Relaxed crystal structures

ZnBe2S3 (Cmc21), relaxed in HSE06:
{"group": "Cmc2_1", "cell": {"a": 10.669, "b": 6.163, "c": 5.833}, "sites": [["Be", "8b", 0.1704, 0.1623, 0], ["Zn", "4a", 0, 0.3261, 0.5001], ["S", "4a", 0, 0.3061, 0.8995], ["S", "8b", 0.1805, 0.1538, 0.3639]]}

ZnBe2S3 (Imm2), relaxed in HSE06:
{"group": "Imm2", "cell": {"a": 3.547, "b": 10.672, "c": 5.07}, "sites": [["Zn", "2a", 0, 0, 0], ["Be", "4d", 0, 0.3301, 0.0016], ["S", "2b", 0, 0.5, 0.7927], ["S", "4d", 0, 0.179, 0.7347]]}

MgBe2S3 (Cmc21), relaxed in HSE06:
{"group": "Cmc2_1", "cell": {"a": 10.905, "b": 6.294, "c": 5.837}, "sites": [["Be", "8b", 0.1719, 0.1608, 0], ["Mg", "4a", 0, 0.3228, 0.49], ["S", "4a", 0, 0.295, 0.9095], ["S", "8b", 0.1874, 0.1476, 0.3618]]}

MgBe2S3 (Cmc21), relaxed in HSEsol:
{"group": "Cmc2_1", "cell": {"a": 10.855, "b": 6.263, "c": 5.801}, "sites": [["Be", "8b", 0.1718, 0.1609, 0], ["Mg", "4a", 0, 0.3229, 0.4886], ["S", "4a", 0, 0.2945, 0.9092], ["S", "8b", 0.1877, 0.1474, 0.3618]]}

Ir2SiS3 (P21), relaxed in HSE06:
{"group": "P2_1", "cell": {"a": 5.657, "b": 5.658, "c": 5.691, "beta": 92.02}, "sites": [["Ir", "2a", -0.003, 0, 0.7526], ["Ir", "2a", 0.4973, 0.0002, 0.2479], ["Si", "2a", 0.3914, 0.3858, 0.1315], ["S", "2a", 0.6095, 0.6094, 0.3652], ["S", "2a", 0.1171, 0.6109, 0.6435], ["S", "2a", 0.8812, 0.3865, 0.8634]]}

BePt2S3 (I-4m2), relaxed in HSE06:
{"group": "I-4m2", "cell": {"a": 3.505, "c": 16.793}, "sites": [["Be", "2a", 0, 0, 0], ["Pt", "4e", 0, 0, 0.3393], ["S", "4f", 0, 0.5, 0.0689], ["S", "2c", 0, 0.5, 0.25]]}

ZnPt2S3 (I-4m2), relaxed in HSE06:
{"group": "I-4m2", "cell": {"a": 3.606, "c": 17.616}, "sites": [["Zn", "2a", 0, 0, 0], ["Pt", "4e", 0, 0, 0.3334], ["S", "4f", 0, 0.5, 0.0817], ["S", "2c", 0, 0.5, 0.25]]}

Be2PtS3 (P-4m2), relaxed in HSE06:
{"group": "P-4m2", "cell": {"a": 3.483, "c": 15.576}, "sites": [["Be", "1a", 0, 0, 0], ["Be", "2e", 0, 0, 0.3461], ["Be", "1c", 0.5, 0.5, 0.5], ["Pt", "2f", 0.5, 0.5, 0.1732], ["S", "2g", 0, 0.5, 0.0747], ["S", "2g", 0, 0.5, 0.2714], ["S", "2g", 0, 0.5, 0.577]]}

Be2PtS3 (P-4m2), relaxed in HSE06:
{"group": "P-4m2", "cell": {"a": 3.467, "c": 31.437}, "sites": [["Pt", "2g", 0, 0.5, 0.0487], ["Pt", "2g", 0, 0.5, 0.8546], ["Be", "2g", 0, 0.5, 0.2319], ["Be", "2g", 0, 0.5, 0.6914], ["Be", "2g", 0, 0.5, 0.3851], ["Be", "2g", 0, 0.5, 0.5383], ["S", "1a", 0, 0, 0], ["S", "2e", 0, 0, 0.0972], ["S", "2e", 0, 0, 0.1947], ["S", "2f", 0.5, 0.5, 0.2702], ["S", "2e", 0, 0, 0.3468], ["S", "2f", 0.5, 0.5, 0.4234], ["S", "1d", 0, 0, 0.5]]}
